Relaxed structures: Pmmn RuB2(100) on Fm-3m TiC(100)

5 cells of RuB2(100) on 10 of TiC(100), with [01-1] along [011]; the film is strained by +3.0% and −3.1% in the plane and +0.1% along its normal. The learned potential PET-MAD placed the film on the substrate, for up to three pairs of terminations. DFT then relaxed up to 6 Å on each side of the interface, with the rest of the substrate held and the rest of the film rigid, and the same atoms of each slab alone.

The interface (80 B, 60 C, 40 Ru and 60 Ti atoms), relaxed in r2SCAN+rVV10:
240
Lattice="6.1178 0 0 0 15.2945 0 0 0 35.84" pbc="T T F"
C 3.058 0 6.653
C 6.117 0 6.653
C 3.058 3.059 6.653
C 6.117 3.059 6.653
C 3.058 6.118 6.653
C 6.117 6.118 6.653
C 3.058 9.177 6.653
C 6.117 9.177 6.653
C 3.058 12.236 6.653
C 6.117 12.236 6.653
Ti 1.528 1.53 6.754
Ti 4.587 1.53 6.754
Ti 1.528 4.589 6.754
Ti 4.587 4.589 6.754
Ti 1.528 7.648 6.754
Ti 4.587 7.648 6.754
Ti 1.528 10.707 6.754
Ti 4.587 10.707 6.754
Ti 1.528 13.766 6.754
Ti 4.587 13.766 6.754
Ti 3.058 0.002 8.843
Ti 6.117 0.002 8.843
C 1.528 1.529 8.827
C 4.587 1.529 8.827
Ti 3.058 3.061 8.843
Ti 6.117 3.061 8.843
C 1.528 4.588 8.827
C 4.587 4.588 8.827
Ti 3.058 6.12 8.843
Ti 6.117 6.12 8.843
C 1.528 7.647 8.827
C 4.587 7.647 8.827
Ti 3.058 9.178 8.843
Ti 6.117 9.178 8.843
C 1.528 10.706 8.827
C 4.587 10.706 8.827
Ti 3.058 12.237 8.843
Ti 6.117 12.237 8.843
C 1.528 13.764 8.827
C 4.587 13.764 8.827
C 0 -0.001 10.98
C 3.059 -0.001 10.98
Ti 1.528 1.532 10.988
Ti 4.587 1.532 10.988
C 0 3.058 10.98
C 3.059 3.058 10.98
Ti 1.528 4.591 10.988
Ti 4.587 4.591 10.988
C 0 6.117 10.98
C 3.059 6.117 10.98
Ti 1.528 7.649 10.988
Ti 4.587 7.649 10.988
C 0 9.176 10.98
C 3.059 9.176 10.98
Ti 1.528 10.708 10.988
Ti 4.587 10.708 10.988
C 0 12.235 10.98
C 3.059 12.235 10.98
Ti 1.528 13.767 10.988
Ti 4.587 13.767 10.988
Ti 6.117 0 13.145
Ti 3.057 3.056 13.137
Ti 6.11 3.055 13.136
Ti 0 6.12 13.131
Ti 3.06 6.121 13.139
C 1.539 7.644 13.141
Ti 3.075 9.178 13.122
Ti 6.115 9.174 13.136
C 4.595 10.708 13.118
Ti 3.069 12.242 13.135
Ti 6.113 12.241 13.124
C 1.527 13.772 13.129
Ti 3.046 15.291 13.138
C 1.516 1.53 13.167
C 4.578 1.536 13.157
C 1.523 4.591 13.174
C 4.588 4.585 13.173
C 4.599 7.65 13.159
C 1.536 10.709 13.155
C 4.583 13.761 13.155
Ti 1.548 10.711 15.198
Ti 1.493 1.514 15.287
Ti 4.55 1.51 15.288
C 3.026 3.07 15.326
Ti 1.521 4.608 15.25
Ti 4.579 4.585 15.283
C 0.007 6.118 15.332
C 3.081 6.114 15.333
Ti 1.565 7.686 15.277
Ti 4.619 7.663 15.27
C 0.032 9.189 15.321
C 3.071 9.193 15.264
Ti 4.607 10.711 15.285
C 0.017 12.226 15.258
C 3.057 12.227 15.324
Ti 1.525 13.754 15.29
Ti 4.583 13.756 15.266
C 3.046 15.284 15.3
C 6.09 15.287 15.323
C 6.107 3.066 15.369
Ti 0.073 6.249 17.349
Ti 3.118 9.213 17.308
C 4.632 10.728 17.344
Ti 0.012 12.233 17.291
C 4.503 1.494 17.439
Ti 2.973 3.047 17.351
Ti 6.024 2.961 17.415
Ti 3.127 6.169 17.394
C 1.61 7.712 17.393
Ti 3.09 12.237 17.447
C 1.511 13.735 17.373
Ti 3.029 15.24 17.363
Ti 6.072 15.254 17.417
Ti 0.032 9.195 17.46
C 1.456 1.478 17.603
C 4.64 7.704 17.575
C 4.578 13.708 17.565
C 4.553 4.535 17.742
C 1.514 4.7 17.884
C 1.551 10.706 17.874
B 4.979 13.245 19.049
B 1.618 0.899 19.094
B 4.484 8.312 19.056
B 4.168 3.849 19.185
B 1.891 5.552 19.235
B 2.443 10.19 19.199
B 0.903 11.469 19.204
Ru 4.749 10.875 19.368
Ru 1.271 13.916 19.41
Ru 3.808 1.693 19.485
Ru 6.064 4.777 19.543
Ru 2.247 7.825 19.46
B 0.506 6.805 19.696
B 2.998 15.043 19.691
B 5.554 2.753 19.78
B 0.672 0.26 20.698
B 3.093 3.354 20.715
Ru 3.515 5.432 20.725
B 3.987 7.657 20.712
Ru 5.942 8.493 20.729
B 0.302 10.705 20.746
B 4.332 12.517 20.679
Ru 1.158 2.348 20.821
B 1.622 4.529 20.844
B 1.834 9.463 20.782
Ru 2.321 11.573 20.792
B 2.841 13.698 20.832
Ru 4.796 14.607 20.771
B 5.35 1.415 20.893
B 5.425 6.397 20.874
B 1.692 0.785 22.223
B 4.121 3.861 22.195
B 1.907 5.731 22.213
B 0.445 6.929 22.235
B 4.333 8.786 22.182
B 2.886 9.993 22.205
Ru 4.851 10.966 22.249
B 0.677 11.831 22.2
B 5.344 13.035 22.193
B 3.142 14.893 22.24
Ru 3.669 1.772 22.281
B 5.599 2.671 22.254
Ru 6.09 4.843 22.308
Ru 2.397 7.92 22.262
Ru 1.199 14.004 22.279
Ru 3.553 5.452 23.617
B 4.047 7.647 23.649
Ru 5.988 8.515 23.621
Ru 2.322 11.565 23.646
Ru 4.777 14.625 23.638
B 0.632 0.304 23.66
B 5.297 1.505 23.683
Ru 1.115 2.39 23.652
B 3.079 3.366 23.653
B 1.619 4.574 23.672
B 5.509 6.432 23.673
B 1.843 9.49 23.665
B 0.38 10.698 23.655
B 4.297 12.545 23.652
B 2.84 13.739 23.672
B 1.684 0.833 25.094
Ru 3.655 1.808 25.12
B 5.589 2.688 25.092
B 4.131 3.892 25.094
Ru 6.102 4.866 25.12
B 1.918 5.747 25.092
B 0.461 6.951 25.094
Ru 2.432 7.925 25.12
B 4.365 8.806 25.092
B 2.908 10.009 25.094
Ru 4.879 10.984 25.12
B 0.695 11.864 25.092
B 5.355 13.068 25.094
Ru 1.208 14.043 25.12
B 3.142 14.923 25.092
B 0.632 0.353 26.537
B 5.307 1.542 26.537
Ru 1.116 2.422 26.453
B 3.079 3.412 26.537
B 1.636 4.601 26.537
Ru 3.563 5.481 26.453
B 5.526 6.471 26.537
B 4.083 7.66 26.537
Ru 6.01 8.54 26.453
B 1.856 9.53 26.537
B 0.412 10.719 26.537
Ru 2.339 11.599 26.453
B 4.303 12.589 26.537
B 2.86 13.778 26.537
Ru 4.787 14.658 26.453
B 1.733 0.865 27.983
Ru 3.686 1.853 28.039
B 5.601 2.753 27.972
B 4.18 3.924 27.983
Ru 0.015 4.911 28.039
B 1.93 5.812 27.972
B 0.509 6.983 27.983
Ru 2.462 7.97 28.039
B 4.377 8.871 27.972
B 2.956 10.042 27.983
Ru 4.909 11.029 28.039
B 0.706 11.93 27.972
B 5.403 13.101 27.983
Ru 1.239 14.088 28.039
B 3.154 14.989 27.972
Ru 1.124 2.457 29.182
Ru 3.571 5.516 29.182
Ru 6.019 8.575 29.182
Ru 2.348 11.634 29.182
Ru 4.795 14.693 29.182
B 0.577 0.421 29.264
B 5.368 1.504 29.261
B 3.024 3.48 29.264
B 1.698 4.563 29.261
B 5.471 6.539 29.264
B 4.145 7.622 29.261
B 1.801 9.598 29.264
B 0.474 10.681 29.261
B 4.248 12.656 29.264
B 2.921 13.739 29.261

The strained slab of Pmmn RuB2(100) alone (80 B and 40 Ru atoms), relaxed in r2SCAN+rVV10:
120
Lattice="6.1178 0 0 0 15.2945 0 0 0 23.04" pbc="T T F"
B 1.702 0.712 6.589
B 5.494 2.673 6.6
B 4.149 3.771 6.589
B 1.823 5.732 6.6
B 0.479 6.83 6.589
B 4.27 8.791 6.6
B 2.926 9.889 6.589
B 0.599 11.85 6.6
B 5.373 12.948 6.589
B 3.046 14.908 6.6
Ru 3.618 1.726 6.754
Ru 6.065 4.785 6.754
Ru 2.394 7.844 6.754
Ru 4.841 10.903 6.754
Ru 1.171 13.962 6.754
Ru 1.09 2.371 7.805
Ru 3.537 5.43 7.805
Ru 5.984 8.489 7.805
Ru 2.314 11.548 7.805
Ru 4.761 14.607 7.805
B 0.589 0.277 7.919
B 5.279 1.456 7.928
B 3.036 3.336 7.919
B 1.608 4.515 7.928
B 5.483 6.395 7.919
B 4.055 7.574 7.928
B 1.812 9.454 7.919
B 0.384 10.633 7.928
B 4.259 12.513 7.919
B 2.832 13.691 7.928
B 1.673 0.805 9.353
B 5.585 2.657 9.352
B 4.12 3.864 9.353
B 1.915 5.715 9.352
B 0.45 6.923 9.353
B 4.362 8.774 9.352
B 2.897 9.982 9.353
B 0.691 11.833 9.352
B 5.344 13.04 9.353
B 3.138 14.892 9.352
Ru 3.65 1.781 9.46
Ru 6.097 4.84 9.46
Ru 2.427 7.899 9.46
Ru 4.874 10.958 9.46
Ru 1.203 14.017 9.46
Ru 1.118 2.408 10.746
Ru 3.565 5.467 10.746
Ru 6.012 8.526 10.746
Ru 2.341 11.585 10.746
Ru 4.788 14.643 10.746
B 0.644 0.321 10.81
B 5.298 1.529 10.812
B 3.091 3.38 10.81
B 1.627 4.588 10.812
B 5.538 6.439 10.81
B 4.075 7.646 10.812
B 1.867 9.498 10.81
B 0.404 10.705 10.812
B 4.314 12.556 10.81
B 2.851 13.764 10.812
B 1.707 0.854 12.236
B 5.612 2.709 12.234
B 4.155 3.913 12.236
B 1.941 5.768 12.234
B 0.484 6.972 12.236
B 4.388 8.827 12.234
B 2.931 10.031 12.236
B 0.718 11.886 12.234
B 5.378 13.09 12.236
B 3.165 14.944 12.234
Ru 3.678 1.829 12.262
Ru 0.007 4.888 12.262
Ru 2.455 7.946 12.262
Ru 4.902 11.005 12.262
Ru 1.231 14.064 12.262
Ru 1.139 2.443 13.595
Ru 3.586 5.502 13.595
Ru 6.033 8.561 13.595
Ru 2.362 11.62 13.595
Ru 4.81 14.679 13.595
B 0.655 0.374 13.679
B 5.33 1.564 13.679
B 3.102 3.433 13.679
B 1.659 4.622 13.679
B 5.549 6.492 13.679
B 4.106 7.681 13.679
B 1.879 9.551 13.679
B 0.436 10.74 13.679
B 4.326 12.61 13.679
B 2.883 13.799 13.679
B 1.756 0.886 15.126
B 5.624 2.774 15.114
B 4.203 3.945 15.126
B 1.953 5.833 15.114
B 0.532 7.004 15.126
B 4.4 8.892 15.114
B 2.979 10.063 15.126
B 0.73 11.951 15.114
B 5.426 13.122 15.126
B 3.177 15.01 15.114
Ru 3.709 1.874 15.181
Ru 0.038 4.933 15.181
Ru 2.485 7.991 15.181
Ru 4.933 11.05 15.181
Ru 1.262 14.109 15.181
Ru 1.147 2.478 16.324
Ru 3.595 5.537 16.324
Ru 6.042 8.596 16.324
Ru 2.371 11.655 16.324
Ru 4.818 14.714 16.324
B 0.6 0.442 16.406
B 5.391 1.525 16.403
B 3.047 3.501 16.406
B 1.721 4.584 16.403
B 5.494 6.56 16.406
B 4.168 7.643 16.403
B 1.824 9.619 16.406
B 0.497 10.702 16.403
B 4.271 12.678 16.406
B 2.944 13.761 16.403
